Relaxed point defects in LiAsGe3Te5 (Cm)

Each is one defect in a periodic cell, named by the atoms that it adds and removes. Nearby atoms may have rearranged, and its site needn't be the most stable one. Unless it was free, the lattice is the bulk crystal's, which may come from another functional.

One Li vacancy (As5Ge15Li4Te25, charge -1), relaxed in r2SCAN+rVV10:
49
Lattice="-5.3626 0 9.0827 -7.0015 10.3791 0.0075 -7.0015 -10.3791 0.0075" pbc="T T T"
Li -7.08 -6.232 0.134
Li -7.08 -2.074 0.119
Li -7.08 2.068 0.118
Li -7.081 6.219 0.133
Te -9.05 -4.138 0.832
Te -9.059 0.01 0.849
Te -9.053 4.157 0.832
Te -2.048 -2.093 0.877
Te -2.044 2.098 0.877
As -10.795 -6.323 1.992
As -3.886 -0.012 1.997
As -10.792 6.307 1.992
As -10.879 -2.082 2.068
As -10.885 2.059 2.07
Te -5.805 -2.055 2.629
Te -5.804 2.078 2.628
Te -5.826 6.244 2.649
Te -5.825 -6.22 2.651
Te -12.821 0.009 2.662
Ge -7.652 -4.171 3.815
Ge -14.657 -2.081 3.823
Ge -14.653 2.076 3.821
Ge -7.654 4.161 3.814
Ge -7.636 -0.003 3.874
Te -9.627 -6.233 4.425
Te -9.644 -2.07 4.449
Te -2.656 0.008 4.412
Te -9.644 2.084 4.449
Te -9.628 6.249 4.426
Ge -11.765 -0.004 5.463
Ge -11.709 -4.162 5.566
Ge -4.701 -2.067 5.602
Ge -4.702 2.057 5.603
Ge -11.711 4.151 5.566
Te -13.507 -6.229 6.347
Te -13.507 6.239 6.349
Te -13.512 -2.076 6.358
Te -6.518 0.004 6.404
Te -13.514 2.088 6.361
Ge -8.704 -6.278 7.502
Ge -8.667 -2.082 7.538
Ge -15.684 -0.009 7.526
Ge -8.665 2.064 7.536
Ge -8.704 6.267 7.504
Te -10.492 -4.164 8.145
Te -10.463 0.002 8.149
Te -10.488 4.166 8.146
Te -10.495 -8.303 8.177
Te -10.496 8.303 8.176

One Ge vacancy (As5Ge14Li5Te25, charge -2), relaxed in r2SCAN+rVV10:
49
Lattice="-5.3626 0 9.0827 -7.0015 10.3791 0.0075 -7.0015 -10.3791 0.0075" pbc="T T T"
Li -7.072 -6.234 0.12
Li -7.068 -2.099 0.103
Li -7.065 2.09 0.104
Li -7.073 6.222 0.128
Li -14.021 -0.003 0.183
Te -9.037 -4.169 0.845
Te -2.043 -2.059 0.831
Te -2.049 2.076 0.835
Te -9.031 4.18 0.844
Te -9.03 0.005 0.871
As -3.972 -0.007 1.769
As -10.882 -6.194 2.033
As -10.891 6.172 2.02
As -10.893 -2.058 2.061
As -10.902 2.035 2.063
Te -5.808 -6.237 2.645
Te -5.836 -2.065 2.62
Te -5.834 2.085 2.623
Te -12.765 0.013 2.726
Te -5.805 6.267 2.661
Ge -7.741 -4.094 3.826
Ge -7.678 -0.003 3.784
Ge -7.752 4.089 3.83
Ge -14.686 -2.052 3.938
Ge -14.682 2.038 3.934
Te -9.617 -10.366 4.432
Te -9.662 -6.212 4.444
Te -9.655 -2.059 4.447
Te -9.664 6.226 4.442
Te -9.665 2.072 4.455
Ge -11.761 -4.114 5.634
Ge -4.693 -2.041 5.553
Ge -4.691 2.032 5.55
Ge -11.754 4.105 5.632
Te -13.518 -6.249 6.348
Te -6.521 0.007 6.343
Te -13.512 6.264 6.346
Te -13.545 -2.074 6.417
Te -13.546 2.085 6.42
Ge -15.538 -4.072 7.445
Ge -8.693 -2.079 7.53
Ge -15.635 -0.007 7.503
Ge -8.698 2.069 7.532
Ge -15.539 4.065 7.451
Te -10.47 -8.297 8.128
Te -10.47 8.304 8.13
Te -10.5 -4.136 8.167
Te -10.503 4.144 8.156
Te -10.467 0.001 8.25

One As vacancy (As4Ge15Li5Te25, charge -3), relaxed in r2SCAN+rVV10:
49
Lattice="-5.3626 0 9.0827 -7.0015 10.3791 0.0075 -7.0015 -10.3791 0.0075" pbc="T T T"
Li -7.122 -6.284 0.116
Li -7.045 -2.098 0.138
Li -0.166 -0.004 0.136
Li -7.046 2.089 0.136
Li -7.125 6.283 0.115
Te -2.033 -2.185 0.84
Te -2.033 2.189 0.847
Te -9.081 -4.124 0.865
Te -9.087 4.129 0.869
Te -9.028 0.005 0.955
As -10.831 -2.031 2.028
As -10.825 2.022 2.027
As -10.876 -6.305 2.062
As -10.879 6.294 2.062
Te -5.853 -6.227 2.656
Te -5.846 -2.075 2.659
Te -12.87 0.005 2.667
Te -5.846 2.091 2.659
Te -5.851 6.247 2.658
Ge -7.53 -4.064 3.698
Ge -7.74 -0.002 3.722
Ge -7.535 4.076 3.711
Ge -14.702 -2.039 3.894
Ge -14.713 2.039 3.894
Te -9.669 -10.373 4.528
Te -9.7 -6.242 4.457
Te -9.679 -2.062 4.456
Te -9.681 2.08 4.459
Te -9.699 6.253 4.457
Ge -4.677 -2.041 5.53
Ge -4.669 2.035 5.528
Ge -11.732 4.177 5.549
Ge -11.733 -4.183 5.556
Ge -11.636 0.002 5.642
Te -13.526 -6.238 6.333
Te -6.53 -4.128 6.318
Te -13.506 -2.057 6.415
Te -6.536 0.006 6.38
Te -13.505 2.072 6.415
Ge -15.71 -0.004 7.241
Ge -8.671 -6.264 7.512
Ge -8.604 -2.094 7.538
Ge -8.611 2.08 7.545
Ge -8.67 6.255 7.508
Te -10.488 -8.337 8.143
Te -10.501 -4.166 8.142
Te -10.502 4.173 8.142
Te -10.486 8.343 8.138
Te -10.447 0.001 8.193

One As vacancy (As4Ge15Li5Te25, charge -2, atomic moments summing to 0.7 μB), relaxed in r2SCAN+rVV10:
49
Lattice="-5.3626 0 9.0827 -7.0015 10.3791 0.0075 -7.0015 -10.3791 0.0075" pbc="T T T"
Li -7.138 -6.27 0.115
Li -7.028 -2.094 0.126
Li -0.152 -0.011 0.141
Li -7.025 2.093 0.132
Li -7.136 6.271 0.125
Te -2.036 -2.177 0.845
Te -2.037 2.175 0.841
Te -9.101 -4.135 0.888
Te -9.013 0.001 0.922
Te -9.093 4.139 0.885
As -10.852 -6.311 2.047
As -10.836 2.016 2.037
As -10.842 -2.047 2.054
As -10.857 6.28 2.05
Te -5.851 -6.242 2.643
Te -5.86 -2.094 2.684
Te -12.87 0.004 2.668
Te -5.855 2.079 2.686
Te -5.85 6.254 2.66
Ge -7.539 -4.087 3.706
Ge -7.721 -0.012 3.742
Ge -7.535 4.072 3.712
Ge -14.689 -2.05 3.888
Ge -14.7 2.048 3.884
Te -9.71 -6.254 4.454
Te -9.686 -2.065 4.464
Te -9.685 2.073 4.458
Te -9.7 6.258 4.456
Te -16.672 0.006 4.555
Ge -4.665 -2.049 5.511
Ge -4.668 2.048 5.511
Ge -11.728 -4.185 5.563
Ge -11.645 0.004 5.634
Ge -11.718 4.183 5.557
Te -6.523 -4.112 6.313
Te -6.524 4.133 6.324
Te -13.507 -2.061 6.416
Te -6.546 0.009 6.355
Te -13.508 2.085 6.413
Ge -15.715 0.018 7.274
Ge -8.661 -6.243 7.527
Ge -8.619 -2.08 7.537
Ge -8.63 2.089 7.532
Ge -8.658 6.259 7.515
Te -10.495 -8.332 8.125
Te -10.505 -4.153 8.144
Te -10.509 4.176 8.134
Te -10.49 8.362 8.112
Te -10.45 0.009 8.179

One Te vacancy (As5Ge15Li5Te24, charge +2), relaxed in r2SCAN+rVV10:
49
Lattice="-5.3626 0 9.0827 -7.0015 10.3791 0.0075 -7.0015 -10.3791 0.0075" pbc="T T T"
Li -7.005 -2.301 0.023
Li -7.002 2.296 0.031
Li -7.099 -6.26 0.123
Li -7.103 6.247 0.124
Li -14.05 -0.009 0.187
Te -9.055 -4.122 0.85
Te -2.003 -2.074 0.906
Te -1.99 2.085 0.913
Te -9.053 4.134 0.855
As -4.131 -0.015 1.742
As -10.833 -6.297 2.021
As -10.828 6.276 2.015
As -10.886 -2.244 2.135
As -10.915 2.229 2.154
Te -5.833 -2.078 2.566
Te -5.826 2.099 2.573
Te -12.73 -4.119 2.651
Te -12.735 4.143 2.654
Te -12.782 0.015 2.819
Ge -7.716 -0.005 3.781
Ge -7.772 -4.158 3.88
Ge -14.739 -2.035 3.868
Ge -14.738 2.032 3.875
Ge -7.768 4.146 3.87
Te -9.64 -6.234 4.437
Te -9.638 6.253 4.431
Te -9.633 -2.115 4.503
Te -9.635 2.129 4.506
Te -16.627 0.012 4.569
Ge -11.879 -0.006 5.472
Ge -11.714 -4.156 5.606
Ge -4.752 -2.095 5.554
Ge -4.747 2.086 5.564
Ge -11.714 4.143 5.612
Te -6.567 0.002 6.231
Te -13.526 -6.209 6.353
Te -13.489 -2.092 6.381
Te -13.488 2.102 6.392
Te -13.526 6.222 6.355
Ge -15.78 -0.006 7.19
Ge -15.673 -4.092 7.52
Ge -15.671 4.073 7.526
Ge -8.597 -2.14 7.569
Ge -8.589 2.118 7.577
Te -10.5 -8.38 8.098
Te -10.427 -4.19 8.129
Te -10.423 4.186 8.132
Te -10.503 8.378 8.085
Te -10.39 0.002 8.296

One Te vacancy (As5Ge15Li5Te24, charge -2), relaxed in r2SCAN+rVV10:
49
Lattice="-5.3626 0 9.0827 -7.0015 10.3791 0.0075 -7.0015 -10.3791 0.0075" pbc="T T T"
Li -7.136 -6.11 0.104
Li -7.036 -2.336 0.056
Li -7.027 2.316 0.051
Li -7.137 6.087 0.11
Li -7.055 10.369 0.108
Te -9.027 -4.184 0.868
Te -2.042 -2.028 0.936
Te -2.047 2.019 0.936
Te -9.03 4.153 0.863
As -3.808 -0.011 1.675
As -4.014 -4.111 1.928
As -10.583 -1.11 1.88
As -10.663 1.29 1.929
As -4.007 4.101 1.915
Te -5.882 -2.033 2.602
Te -5.882 2.036 2.598
Te -5.844 -6.165 2.748
Te -12.83 -0.014 2.695
Te -5.837 6.179 2.739
Ge -7.624 -4.173 3.725
Ge -7.609 4.182 3.71
Ge -7.85 -8.218 3.898
Ge -7.851 8.202 3.876
Ge -7.769 0 4.006
Te -9.7 -6.218 4.442
Te -9.702 6.22 4.442
Te -9.698 -1.988 4.646
Te -16.611 0.003 4.685
Te -9.702 2.005 4.654
Ge -11.818 -4.115 5.494
Ge -11.821 4.103 5.494
Ge -11.693 -8.282 5.606
Ge -11.595 -0.008 5.571
Ge -11.698 8.262 5.618
Te -13.514 -6.252 6.379
Te -13.523 -2.076 6.428
Te -6.468 0.001 6.435
Te -13.517 2.074 6.431
Te -13.523 6.257 6.398
Ge -15.731 -0.016 7.261
Ge -8.698 -2.087 7.374
Ge -8.691 2.069 7.395
Ge -15.581 -4.134 7.52
Ge -15.597 4.114 7.521
Te -10.467 -8.324 8.138
Te -10.459 8.313 8.138
Te -10.409 -4.167 8.204
Te -10.501 -0.004 8.232
Te -10.408 4.165 8.209

One Te vacancy (As5Ge15Li5Te24, charge -4), relaxed in r2SCAN+rVV10:
49
Lattice="-5.3626 0 9.0827 -7.0015 10.3791 0.0075 -7.0015 -10.3791 0.0075" pbc="T T T"
Li -6.982 1.934 0.014
Li -7.024 -6.349 0.085
Li -7.037 6.35 0.08
Li -14.002 -0.007 0.179
Te -9.182 -4.167 0.98
Te -2.072 -2.044 1.007
Te -9.177 0.007 0.978
Te -2.071 2.033 1.012
Te -9.188 4.153 0.955
As -10.91 2.052 1.848
As -10.835 6.122 1.846
As -10.874 -6.152 1.866
As -10.918 -2.107 1.855
As -3.922 0.022 1.858
Te -5.913 -2.035 2.632
Te -5.899 2.029 2.641
Te -5.849 -6.198 2.661
Te -12.847 0.001 2.739
Te -5.836 6.199 2.652
Ge -14.731 -2.07 3.766
Ge -14.705 2.054 3.752
Ge -7.726 -4.133 3.881
Ge -7.759 4.155 3.931
Ge -7.041 -0.031 4.185
Te -9.753 -6.226 4.61
Te -9.7 -2.059 4.611
Te -2.706 -0.001 4.568
Te -9.702 2.062 4.614
Te -9.738 6.234 4.619
Ge -11.557 -4.091 5.51
Ge -4.695 -1.912 5.471
Ge -4.626 1.999 5.482
Ge -11.569 4.078 5.503
Ge -11.617 -0.008 5.573
Te -13.55 -6.214 6.462
Te -13.558 -2.061 6.459
Te -13.551 2.069 6.455
Te -13.564 6.22 6.454
Ge -8.611 -6.272 7.282
Ge -8.693 -2.193 7.314
Ge -8.718 2.166 7.32
Ge -8.621 6.27 7.282
Ge -15.618 -0.006 7.396
Te -10.527 -8.352 8.106
Te -10.441 -4.136 8.121
Te -10.441 4.131 8.122
Te -10.531 8.355 8.099
Te -10.426 -0.002 8.157
Li -12.34 -1.972 9.084

One Te vacancy (As5Ge15Li5Te24, charge +1, atomic moments summing to 0.5 μB), relaxed in r2SCAN+rVV10:
49
Lattice="-5.3626 0 9.0827 -7.0015 10.3791 0.0075 -7.0015 -10.3791 0.0075" pbc="T T T"
Li -6.996 -2.276 0.046
Li -6.993 2.275 0.05
Li -7.125 -6.278 0.115
Li -7.128 6.258 0.112
Li -14.055 -0.01 0.151
Te -9.035 -4.099 0.847
Te -9.03 4.122 0.849
Te -2.074 -2.039 0.882
Te -2.064 2.052 0.887
As -3.955 -0.019 1.895
As -10.861 -6.301 2.03
As -10.853 6.279 2.027
As -10.948 -2.198 2.101
As -10.987 2.179 2.122
Te -5.772 -6.251 2.628
Te -12.77 -4.093 2.626
Te -5.813 -2.049 2.59
Te -5.814 2.072 2.595
Te -12.831 0.015 2.687
Ge -7.721 -0.009 3.8
Ge -7.764 -4.124 3.878
Ge -14.71 -2.014 3.853
Ge -14.708 2.008 3.855
Ge -7.755 4.11 3.866
Te -9.637 -6.242 4.434
Te -9.634 6.26 4.428
Te -9.667 -2.087 4.494
Te -9.671 2.105 4.497
Te -16.591 0.011 4.671
Ge -11.717 -4.172 5.584
Ge -4.715 -2.087 5.567
Ge -11.726 -0.007 5.583
Ge -4.712 2.075 5.579
Ge -11.714 4.159 5.589
Te -6.542 0.003 6.263
Te -13.524 -6.226 6.361
Te -13.481 -2.079 6.359
Te -13.476 2.088 6.369
Te -13.524 6.234 6.361
Ge -15.703 -0.008 7.331
Ge -15.632 -4.108 7.519
Ge -8.675 -2.076 7.516
Ge -8.667 2.055 7.524
Ge -15.631 4.087 7.526
Te -10.478 -8.346 8.122
Te -10.443 -4.186 8.115
Te -10.437 4.185 8.114
Te -10.479 8.345 8.112
Te -10.482 0.001 8.187

One Te vacancy (As5Ge15Li5Te24, charge -1, atomic moments summing to 0.5 μB), relaxed in r2SCAN+rVV10:
49
Lattice="-5.3626 0 9.0827 -7.0015 10.3791 0.0075 -7.0015 -10.3791 0.0075" pbc="T T T"
Li -7.007 -2.308 0.042
Li -7.003 2.302 0.043
Li -7.203 -6.103 0.132
Li -0.096 -0.006 0.089
Li -7.196 6.096 0.129
Te -9.038 -4.084 0.873
Te -2.049 -2.058 0.859
Te -2.046 2.063 0.857
Te -9.037 4.087 0.872
As -3.902 -0.015 1.84
As -3.982 -4.15 1.937
As -3.983 4.134 1.929
As -10.635 -1.276 2.076
As -10.652 1.314 2.084
Te -5.829 -2.024 2.579
Te -5.834 2.034 2.579
Te -5.832 -6.162 2.722
Te -12.895 0.003 2.691
Te -5.835 6.172 2.72
Ge -7.638 -4.216 3.72
Ge -7.624 4.216 3.712
Ge -14.807 -2.158 3.912
Ge -7.699 0.002 3.928
Ge -14.812 2.149 3.921
Te -9.672 -6.2 4.432
Te -9.671 6.209 4.433
Te -9.686 -1.971 4.517
Te -9.691 1.983 4.526
Te -16.591 0.008 4.651
Ge -11.797 -4.141 5.475
Ge -11.797 4.129 5.479
Ge -11.703 -8.274 5.612
Ge -11.63 -0.003 5.608
Ge -11.709 8.26 5.608
Te -13.509 -6.233 6.362
Te -13.518 -2.082 6.391
Te -6.465 0.004 6.366
Te -13.514 2.086 6.395
Te -13.514 6.24 6.368
Ge -15.757 -0.011 7.294
Ge -15.593 -4.118 7.531
Ge -8.685 -2.095 7.497
Ge -8.685 2.076 7.502
Ge -15.604 4.103 7.535
Te -10.475 -8.325 8.124
Te -10.472 8.319 8.116
Te -10.408 -4.186 8.209
Te -10.528 -0.002 8.189
Te -10.407 4.187 8.208

One interstitial Li atom (As5Ge15Li6Te25, charge +1), loosely relaxed in r2SCAN+rVV10:
51
Lattice="-5.3626 0 9.0827 -7.0015 10.3791 0.0075 -7.0015 -10.3791 0.0075" pbc="T T T"
Li -7.039 -6.265 0.105
Li -7.074 -2.06 0.131
Li -14.036 0.03 0.108
Li -7.121 2.074 0.074
Li -7.07 6.206 0.128
Te -9.06 -4.165 0.865
Te -2.061 -2.055 0.858
Te -9.036 0.007 0.89
Te -2.043 2.081 0.892
Te -9.036 4.169 0.899
As -10.928 2.067 1.901
As -10.885 -6.238 1.957
As -10.836 -2.168 2.045
As -3.891 -0.011 1.955
As -10.832 6.305 2.045
Te -5.81 -2.056 2.644
Te -5.804 6.232 2.643
Te -5.804 -6.212 2.666
Te -12.803 0.006 2.671
Te -5.805 2.088 2.726
Ge -14.589 2.076 3.588
Ge -7.641 -4.133 3.839
Ge -14.644 -2.095 3.842
Ge -7.744 -0.01 3.863
Ge -7.744 4.149 3.87
Te -9.664 -6.122 4.361
Te -9.64 -2.096 4.45
Te -2.667 -0.083 4.356
Te -9.635 6.266 4.449
Te -9.671 2.085 4.453
Ge -4.906 2.072 5.477
Ge -11.7 -4.174 5.57
Ge -4.699 -2.062 5.56
Ge -11.727 -0.006 5.562
Ge -11.721 4.151 5.557
Li -9.173 -8.293 5.994
Te -13.526 -6.211 6.381
Te -13.536 -2.058 6.395
Te -6.523 -0.005 6.373
Te -13.432 2.084 6.35
Te -13.537 6.224 6.396
Ge -8.686 2.068 7.433
Ge -8.69 -2.068 7.522
Ge -8.689 6.21 7.523
Ge -8.615 -6.097 7.58
Ge -15.614 -0.135 7.577
Te -10.475 8.286 8.146
Te -10.478 -4.128 8.15
Te -10.459 0.022 8.176
Te -10.455 4.133 8.181
Te -17.485 2.082 8.358

One interstitial Ge atom (As5Ge16Li5Te25, charge +2), relaxed in r2SCAN+rVV10:
51
Lattice="-5.3626 0 9.0827 -7.0015 10.3791 0.0075 -7.0015 -10.3791 0.0075" pbc="T T T"
Li -6.991 2.045 0.038
Li -6.989 6.24 0.038
Li -6.948 -2.048 0.064
Li -13.952 -0.035 0.07
Te -8.909 -4.032 0.714
Te -1.919 1.952 0.714
Te -2.006 -2.063 0.806
Te -9.012 -0.009 0.816
Te -8.988 4.157 0.786
As -10.734 2.023 1.921
As -10.725 6.274 1.918
As -10.777 -2.108 1.968
As -3.76 0.029 1.959
Li -8.406 -6.232 2.188
As -4.105 4.148 2.181
Te -5.762 -2.073 2.621
Te -12.762 0.013 2.625
Te -5.815 2.064 2.603
Te -12.665 4.167 2.556
Te -5.814 6.261 2.605
Ge -7.592 -4.014 3.796
Ge -14.635 -2.023 3.805
Ge -7.64 -0.064 3.797
Ge -14.606 1.945 3.811
Ge -7.696 4.15 3.756
Te -9.628 -2.09 4.393
Te -2.621 0.027 4.386
Te -9.596 2.072 4.365
Te -9.595 6.248 4.367
Te -9.778 -6.223 4.537
Ge -11.712 -4.163 5.535
Ge -11.66 0.009 5.527
Ge -4.702 2.079 5.53
Ge -11.659 8.286 5.529
Ge -11.615 4.144 5.562
Te -13.503 -2.023 6.3
Te -6.505 -0.049 6.295
Te -13.465 2.097 6.306
Te -6.563 4.153 6.257
Te -13.46 6.212 6.303
Ge -8.51 -1.99 7.442
Ge -8.612 2.089 7.421
Ge -8.605 6.197 7.417
Ge -15.527 -0.092 7.453
Ge -15.572 4.141 7.456
Te -10.412 -4.145 8.049
Te -10.413 -8.31 8.054
Te -10.416 -0.005 8.088
Te -10.419 4.154 8.055
Te -10.415 8.307 8.092
Ge -12.127 -6.212 9.074

One interstitial Ge atom (As5Ge16Li5Te25, charge +4), loosely relaxed in r2SCAN+rVV10:
51
Lattice="-5.3626 0 9.0827 -7.0015 10.3791 0.0075 -7.0015 -10.3791 0.0075" pbc="T T T"
Li -6.885 -6.233 0.037
Li -6.85 -1.921 0.121
Li -13.863 -0.171 0.132
Li -7.16 1.962 0.101
Li -7.16 6.338 0.103
Te -8.831 -4.054 0.781
Te -1.819 1.991 0.766
Te -2.054 -2.016 0.929
Te -9.051 -0.055 0.934
Te -8.942 4.163 0.851
As -5.116 4.156 1.593
Ge -9.742 -6.225 1.929
As -10.826 2.027 2.028
As -10.823 6.263 2.027
As -10.823 -2.002 2.096
As -3.824 -0.079 2.09
Te -5.704 -2.05 2.665
Te -12.7 -0.001 2.67
Te -6.002 1.872 2.675
Te -12.698 4.163 2.711
Te -5.998 6.452 2.677
Ge -7.581 -4.096 3.903
Ge -14.587 2.016 3.909
Ge -7.757 4.142 3.863
Ge -14.784 -2.05 3.969
Ge -7.776 -0.029 3.954
Te -9.609 -10.321 4.491
Te -9.411 -6.218 4.54
Te -9.606 -2.12 4.488
Te -9.636 2.069 4.484
Te -9.632 6.247 4.484
Ge -11.819 4.145 5.436
Ge -11.694 -8.298 5.636
Ge -11.694 -4.169 5.632
Ge -11.631 0.002 5.629
Ge -11.635 8.289 5.62
Te -13.478 -6.225 6.342
Te -13.46 -2.1 6.41
Te -6.459 0.029 6.402
Te -13.443 2.042 6.378
Te -13.443 6.269 6.378
Ge -15.534 -4.115 7.461
Ge -8.533 2.027 7.454
Ge -8.62 -2.045 7.579
Ge -15.624 -0.044 7.584
Ge -15.547 4.145 7.557
Te -10.379 4.153 8.036
Te -10.381 -4.179 8.139
Te -17.38 2.102 8.148
Te -10.391 0.055 8.157
Te -10.392 8.247 8.151

One interstitial Ge atom (As5Ge16Li5Te25, charge -2), loosely relaxed in r2SCAN+rVV10:
51
Lattice="-5.3626 0 9.0827 -7.0015 10.3791 0.0075 -7.0015 -10.3791 0.0075" pbc="T T T"
Li -14.006 0.036 0.067
Li -7.012 2.021 0.066
Li -6.977 -6.555 0.215
Li -6.96 -1.729 0.247
Li -7.053 6.219 0.182
Te -2.098 -2.01 0.853
Te -9.088 4.086 0.855
Te -9.119 -0.086 0.97
Te -2.114 2.175 0.959
As -10.728 6.224 1.806
As -10.928 -6.193 2.043
Ge -9.544 -4.168 1.954
As -10.938 -2.149 2.08
As -11.036 2.135 2.146
As -4.044 -0.08 2.158
Te -13.049 0.163 2.693
Te -6.05 1.914 2.696
Te -5.999 6.236 2.729
Te -5.863 -6.143 2.811
Te -5.859 -2.153 2.816
Ge -14.775 -2.026 3.719
Ge -7.781 4.088 3.719
Ge -7.697 -0.022 3.824
Ge -14.7 2.097 3.835
Ge -7.977 -4.163 3.895
Te -9.725 6.238 4.376
Te -2.769 0.005 4.499
Te -9.766 2.074 4.498
Te -9.806 -6.235 4.663
Te -9.809 -2.073 4.667
Ge -11.725 -4.158 5.517
Ge -11.762 0.05 5.565
Ge -4.762 2.014 5.561
Ge -11.764 4.223 5.626
Ge -11.755 8.228 5.657
Te -13.658 -1.987 6.186
Te -6.661 4.071 6.181
Te -6.529 -0.031 6.434
Te -13.528 2.12 6.434
Te -13.45 6.228 6.709
Ge -8.671 6.22 7.16
Ge -8.602 -6.222 7.415
Ge -8.6 -2.111 7.42
Ge -15.64 -0.065 7.585
Ge -8.637 2.127 7.572
Te -10.514 -8.305 8.113
Te -10.308 -4.158 8.102
Te -10.518 0.008 8.094
Te -17.376 -2.152 8.315
Te -10.369 4.235 8.312
Te -13.572 -4.135 8.931

One interstitial Ge atom (As5Ge16Li5Te25, charge -4), loosely relaxed in r2SCAN+rVV10:
51
Lattice="-5.3626 0 9.0827 -7.0015 10.3791 0.0075 -7.0015 -10.3791 0.0075" pbc="T T T"
Li -13.934 -0.052 0.014
Li -6.936 2.125 0.013
Li -6.995 -6.594 0.241
Li -6.992 -1.703 0.245
Li -6.927 6.223 0.151
Te -2.156 -1.969 0.92
Te -9.151 4.041 0.926
Te -9.168 -0.09 1.099
Te -2.156 2.165 1.083
As -10.805 6.23 1.827
As -10.888 -6.253 2.008
Ge -9.572 -4.162 1.97
As -10.891 -2.069 2.026
As -4.065 -0.076 1.964
As -11.051 2.132 1.965
Te -13.072 0.149 2.682
Te -6.075 1.92 2.681
Te -5.874 -6.188 2.808
Te -5.874 -2.112 2.804
Te -6.062 6.229 2.766
Ge -14.767 -2.029 3.726
Ge -7.796 0.012 3.723
Ge -14.79 2.063 3.731
Ge -7.767 4.102 3.722
Ge -7.967 -4.162 3.891
Te -9.799 6.235 4.431
Te -9.812 -6.241 4.723
Te -9.82 -2.069 4.727
Te -2.795 0.001 4.654
Te -9.795 2.081 4.659
Ge -11.709 -4.154 5.524
Ge -11.67 0.083 5.59
Ge -4.673 1.982 5.585
Ge -11.72 4.154 5.659
Ge -11.716 8.3 5.666
Te -13.665 -1.993 6.213
Te -6.663 4.067 6.203
Te -6.546 -0.006 6.487
Te -13.545 2.087 6.492
Te -13.46 6.228 6.763
Ge -8.579 6.218 7.11
Ge -15.678 0.005 7.342
Ge -8.674 2.058 7.337
Ge -8.559 -6.19 7.391
Ge -8.563 -2.128 7.393
Te -10.501 -8.302 8.132
Te -10.298 -4.155 8.132
Te -10.506 0.003 8.128
Te -17.325 -2.147 8.309
Te -10.324 4.221 8.311
Te -13.543 -4.146 8.978

One interstitial Ge atom (As5Ge16Li5Te25, charge +1, atomic moments summing to 0.5 μB), relaxed in r2SCAN+rVV10:
51
Lattice="-5.3626 0 9.0827 -7.0015 10.3791 0.0075 -7.0015 -10.3791 0.0075" pbc="T T T"
Li -6.992 2.018 0.047
Li -6.958 -2.054 0.059
Li -13.963 -0.027 0.064
Li -6.991 6.268 0.052
Te -8.931 -4.035 0.721
Te -1.946 1.968 0.716
Te -2.009 -2.073 0.807
Te -9.008 0.004 0.819
Te -8.995 4.155 0.881
As -4.144 4.143 1.832
As -10.738 2.088 1.888
As -10.731 6.205 1.888
As -10.809 -2.095 1.96
As -3.8 0.004 1.958
Li -8.497 -6.228 2.245
Te -5.779 -2.062 2.636
Te -12.783 0.007 2.638
Te -5.787 2.102 2.579
Te -12.689 4.16 2.606
Te -5.783 6.226 2.583
Ge -7.723 4.15 3.685
Ge -14.623 -2.015 3.797
Ge -7.628 -0.07 3.791
Ge -7.629 -4.066 3.887
Ge -14.63 1.989 3.888
Te -9.622 -2.07 4.404
Te -2.618 0.016 4.402
Te -9.611 2.085 4.378
Te -9.612 6.236 4.383
Te -9.67 -6.217 4.649
Ge -11.664 -8.254 5.528
Ge -11.662 -4.215 5.527
Ge -11.67 0.009 5.521
Ge -11.566 4.146 5.502
Ge -11.665 8.289 5.527
Te -13.481 -2.038 6.31
Te -6.486 -0.026 6.31
Te -13.435 2.109 6.349
Te -6.528 4.156 6.274
Te -13.43 6.206 6.355
Ge -8.599 -6.238 7.332
Ge -8.5 -2.002 7.426
Ge -15.503 -0.09 7.44
Ge -8.609 2.095 7.394
Ge -8.6 6.19 7.398
Te -10.403 -8.3 8.078
Te -10.404 -4.158 8.08
Te -10.405 -0.007 8.098
Te -10.427 4.154 8.103
Te -10.402 8.314 8.107
Ge -12.166 -6.225 9.041

One interstitial Ge atom (As5Ge16Li5Te25, charge +3, atomic moments summing to 0.7 μB), loosely relaxed in r2SCAN+rVV10:
51
Lattice="-5.3626 0 9.0827 -7.0015 10.3791 0.0075 -7.0015 -10.3791 0.0075" pbc="T T T"
Li -6.946 -6.236 0.066
Li -6.871 -1.938 0.118
Li -13.881 -0.15 0.128
Li -7.075 1.958 0.132
Li -7.078 6.343 0.13
Te -8.917 -4.079 0.809
Te -1.907 2.017 0.799
Te -8.94 4.162 0.85
Te -1.993 -2.065 0.926
Te -8.989 -0.003 0.933
As -5.408 4.157 1.544
Ge -9.992 -6.223 1.895
As -10.829 2.059 1.984
As -10.827 6.228 1.986
As -10.799 -1.954 2.127
As -3.806 -0.124 2.117
Te -5.711 -2.099 2.655
Te -12.706 0.041 2.659
Te -12.727 4.161 2.669
Te -12.856 -3.823 2.757
Te -5.864 1.768 2.758
Ge -7.588 -4.118 3.888
Ge -7.739 -0.059 3.939
Ge -14.591 2.039 3.894
Ge -7.758 4.141 3.868
Ge -14.75 -2.024 3.951
Te -9.469 -6.219 4.49
Te -9.608 -2.106 4.524
Te -16.608 0.046 4.53
Te -9.621 2.07 4.451
Te -9.62 6.243 4.452
Ge -11.793 4.144 5.425
Ge -11.675 -8.319 5.637
Ge -11.674 -4.148 5.634
Ge -11.641 -0.004 5.631
Ge -11.641 8.297 5.623
Te -13.455 -6.224 6.347
Te -13.455 -2.083 6.429
Te -6.452 0.011 6.421
Te -13.445 2.061 6.382
Te -13.444 6.251 6.381
Ge -15.522 -4.101 7.44
Ge -8.519 2.015 7.435
Ge -8.591 -2.067 7.588
Ge -15.588 -0.023 7.594
Ge -15.563 4.146 7.553
Te -10.344 4.155 7.932
Te -10.381 0.041 8.149
Te -10.379 -4.17 8.182
Te -17.379 -2.115 8.151
Te -17.376 2.095 8.191
